Relaxed structures: Pm-3n W(100) on Fm-3m MgS(100)

1 cell of W(100) on 2 of MgS(100), with [001] along [001]; the film is strained by +2.8% and +2.8% in the plane and −1.4% along its normal. The learned potential PET-MAD placed the film on the substrate, for up to three pairs of terminations. DFT then relaxed up to 6 Å on each side of the interface, with the rest of the substrate held and the rest of the film rigid, and the same atoms of each slab alone.

The interface (Mg14S14W20), relaxed in r2SCAN+rVV10:
48
Lattice="3.6629 3.6629 0 -3.6629 3.6629 0 0 0 43.2" pbc="T T F"
S -1.833 5.491 7.122
S 1.83 5.491 7.122
Mg -0.003 3.662 7.306
Mg 3.66 3.662 7.306
Mg 1.831 1.831 9.734
Mg 1.831 5.494 9.734
S -0.001 3.66 9.814
S -0.001 7.323 9.814
Mg 0 0 12.377
S -1.831 1.832 12.377
S 1.831 1.831 12.377
Mg 0 3.663 12.377
S 0 0 14.968
Mg -1.831 1.831 14.968
Mg 1.831 1.831 14.968
S 0 3.663 14.968
Mg 0 0 17.558
S -1.831 1.831 17.558
S 1.831 1.831 17.558
Mg 0 3.663 17.558
Mg -1.832 1.831 20.149
Mg 1.831 1.832 20.11
S 0 0 20.16
S -0.001 3.663 20.165
S 1.831 1.831 22.639
Mg -0.001 3.663 22.688
S -1.832 1.831 23.022
Mg -0.001 0 23.326
W 1.832 1.831 25.1
W -0.913 2.75 25.309
W 0.913 4.575 25.309
W 3.663 3.662 26.197
W -1.831 1.831 27.618
W 0.927 2.736 27.622
W -0.926 4.589 27.622
W -3.662 3.663 28.771
W 1.832 1.832 30.077
W -0.918 2.745 30.077
W 0.918 4.578 30.076
W -3.66 3.66 31.3
W -1.827 1.832 32.551
W 0.93 2.736 32.562
W -0.921 4.585 32.564
W -3.66 3.662 33.804
W -0.905 2.755 34.944
W 0.915 4.573 34.947
W -1.825 5.5 35.169
W 0.006 0.007 36.144

The strained slab of Pm-3n W(100) alone (W20), relaxed in r2SCAN+rVV10:
20
Lattice="3.6629 3.6629 0 -3.6629 3.6629 0 0 0 24" pbc="T T F"
W -1.829 5.493 6.51
W -0.898 2.762 6.614
W 0.904 4.563 6.613
W -3.661 3.661 7.445
W -1.829 1.83 8.918
W 0.932 2.733 8.921
W -0.926 4.59 8.922
W -3.659 3.662 10.065
W -0.916 2.745 11.367
W 0.92 4.577 11.366
W -1.829 5.494 11.367
W -3.657 3.659 12.59
W -1.825 1.831 13.841
W 0.932 2.735 13.852
W -0.919 4.585 13.854
W -3.658 3.661 15.094
W -0.903 2.755 16.235
W 0.918 4.572 16.237
W -1.823 5.499 16.459
W -3.655 3.67 17.434

The interface (Mg14S14W20), relaxed in r2SCAN+rVV10:
48
Lattice="3.6629 3.6629 0 -3.6629 3.6629 0 0 0 43.2" pbc="T T F"
S -1.833 5.491 7.388
S 1.83 5.491 7.388
Mg -0.003 3.662 7.572
Mg 3.66 3.662 7.572
Mg 1.831 1.831 9.999
Mg 1.831 5.494 9.999
S -0.001 3.66 10.079
S -0.001 7.323 10.079
Mg 0 0 12.643
S -1.831 1.832 12.643
S 1.831 1.831 12.643
Mg 0 3.663 12.643
S 0 0 15.233
Mg -1.831 1.831 15.233
Mg 1.831 1.831 15.233
S 0 3.663 15.233
Mg 0 0 17.823
S -1.831 1.831 17.823
S 1.831 1.831 17.823
Mg 0 3.663 17.823
Mg -1.774 1.824 20.408
Mg 1.772 1.828 20.417
S -0.003 3.703 20.424
S 0.001 7.274 20.424
S -1.731 1.803 22.995
S 1.719 1.833 23.017
Mg -0.017 3.866 23.025
Mg 0.01 7.096 23.016
W -0.037 1.814 24.985
W -1.868 3.615 26.002
W 0.879 4.527 26.172
W -0.944 6.351 26.162
W -0.034 1.763 27.391
W 1.792 3.592 28.578
W -0.962 4.489 28.559
W 0.877 6.35 28.563
W -0.043 1.756 29.871
W -1.873 3.585 31.061
W 0.874 4.501 31.06
W -0.96 6.334 31.06
W -0.041 1.754 32.363
W 1.791 3.588 33.498
W -0.964 4.493 33.489
W 0.881 6.34 33.489
W -0.036 1.755 34.987
W 0.891 4.491 35.78
W -0.953 6.336 35.778
W -1.867 3.592 35.854

The strained slab of Pm-3n W(100) alone (W20), relaxed in r2SCAN+rVV10:
20
Lattice="3.6629 3.6629 0 -3.6629 3.6629 0 0 0 24" pbc="T T F"
W -0.068 1.667 6.565
W -1.899 3.499 7.58
W 0.848 4.414 7.728
W -0.98 6.243 7.729
W -0.068 1.667 8.913
W -0.988 4.41 10.122
W 0.851 6.249 10.122
W 1.763 3.498 10.167
W -0.068 1.666 11.445
W -1.899 3.498 12.626
W 0.847 4.414 12.624
W -0.986 6.247 12.624
W -0.068 1.667 13.927
W 1.764 3.501 15.063
W -0.991 4.406 15.053
W 0.854 6.253 15.053
W -0.062 1.668 16.551
W 0.864 4.404 17.345
W -0.979 6.249 17.343
W -1.894 3.505 17.419
